Relaxed structures: Pm-3m TbHg(110) on Fm-3m LiBr(100)

3 cells of TbHg(110) on 4 of LiBr(100), with [1-10] along [001]; the film is strained by +4.2% and −1.8% in the plane and −0.1% along its normal. The learned potential PET-MAD placed the film on the substrate, for up to three pairs of terminations. DFT then relaxed up to 6 Å on each side of the interface, with the rest of the substrate held and the rest of the film rigid, and the same atoms of each slab alone.

The interface (28 Br, 15 Hg, 28 Li and 15 Tb atoms), relaxed in r2SCAN+rVV10:
86
Lattice="3.8478 3.8478 0 -7.6956 7.6956 0 0 0 44.8" pbc="T T F"
Br -1.922 5.768 7.293
Br 1.925 5.768 7.293
Br -5.77 9.615 7.293
Br -1.922 9.615 7.293
Li 0.002 0.001 7.527
Li -3.846 3.849 7.527
Li 0.002 3.849 7.527
Li -3.846 7.697 7.527
Li -1.912 1.931 10.006
Li -5.76 5.779 10.006
Li -1.912 5.779 10.006
Li -5.76 9.627 10.006
Br 0.002 3.845 10.09
Br -3.846 7.692 10.09
Br 0.002 7.692 10.09
Br -3.846 11.54 10.09
Li 0 0 12.773
Br -1.924 1.924 12.773
Br 1.924 1.924 12.773
Li -3.848 3.848 12.773
Li 0 3.848 12.773
Br -5.772 5.772 12.773
Br -1.924 5.772 12.773
Li -3.848 7.696 12.773
Br 0 0 15.493
Li -1.924 1.924 15.493
Li 1.924 1.924 15.493
Br -3.848 3.848 15.493
Br 0 3.848 15.493
Li -5.772 5.772 15.493
Li -1.924 5.772 15.493
Br -3.848 7.696 15.493
Li 0 0 18.214
Br -1.924 1.924 18.214
Br 1.924 1.924 18.214
Li -3.848 3.848 18.214
Li 0 3.848 18.214
Br -5.772 5.772 18.214
Br -1.924 5.772 18.214
Li -3.848 7.696 18.214
Li -1.921 5.777 20.808
Br 0.006 0.007 20.931
Li 1.933 1.934 20.865
Br -0.015 3.866 20.944
Br -3.83 7.681 20.945
Li -1.916 1.916 21.002
Br -3.845 3.851 20.974
Li -1.933 9.627 21.003
Li 0.064 3.756 23.509
Li -3.947 7.764 23.511
Br -1.957 1.959 23.594
Br -5.737 5.738 23.596
Br 1.959 1.962 23.954
Li -3.829 3.864 24.219
Br -1.899 5.791 24.425
Li 0.054 0.062 24.496
Tb -5.68 9.707 26.995
Hg -1.164 1.39 27.112
Tb -0.526 4.602 27.14
Hg -6.299 6.526 27.112
Tb -3.087 7.164 27.138
Hg -3.75 3.939 27.25
Hg 0.792 3.281 29.605
Hg -1.797 5.893 29.624
Hg -4.409 8.481 29.604
Tb -2.426 2.66 29.694
Tb -5.029 5.263 29.693
Tb -7.583 7.801 29.681
Hg -1.166 1.393 32.225
Hg -3.731 3.958 32.225
Tb -0.525 4.599 32.225
Hg -6.296 6.523 32.225
Tb -3.09 7.164 32.225
Tb -5.655 9.73 32.225
Tb -2.45 2.67 34.835
Hg 0.752 3.325 34.833
Tb -5.016 5.236 34.835
Hg -1.814 5.89 34.833
Tb -7.581 7.801 34.835
Hg -4.379 8.455 34.833
Tb 2.037 2.037 37.382
Tb -0.529 4.602 37.382
Tb -3.094 7.167 37.382
Hg -1.171 1.398 37.463
Hg -3.737 3.963 37.463
Hg -6.302 6.528 37.463

The strained slab of Pm-3m TbHg(110) alone (15 Hg and 15 Tb atoms), relaxed in r2SCAN+rVV10:
30
Lattice="3.8478 3.8478 0 -7.6956 7.6956 0 0 0 24" pbc="T T F"
Hg -1.14 1.417 6.891
Hg -3.705 3.982 6.891
Tb -0.5 4.624 6.904
Hg -6.271 6.548 6.891
Tb -3.065 7.189 6.904
Tb -5.63 9.754 6.904
Tb -2.422 2.698 9.445
Hg 0.783 3.342 9.405
Tb -4.987 5.263 9.445
Hg -1.782 5.907 9.405
Tb -7.552 7.829 9.445
Hg -4.347 8.473 9.405
Hg -1.141 1.416 11.999
Hg -3.706 3.981 11.999
Tb -0.499 4.622 11.999
Hg -6.271 6.546 11.999
Tb -3.064 7.188 11.999
Tb -5.63 9.753 11.999
Tb -2.425 2.693 14.61
Hg 0.777 3.348 14.608
Tb -4.99 5.259 14.61
Hg -1.788 5.913 14.608
Tb -7.555 7.824 14.61
Hg -4.353 8.478 14.608
Hg -1.146 1.421 17.238
Hg -3.711 3.986 17.238
Tb -0.503 4.625 17.157
Hg -6.277 6.552 17.238
Tb -3.068 7.191 17.157
Tb -5.634 9.756 17.157
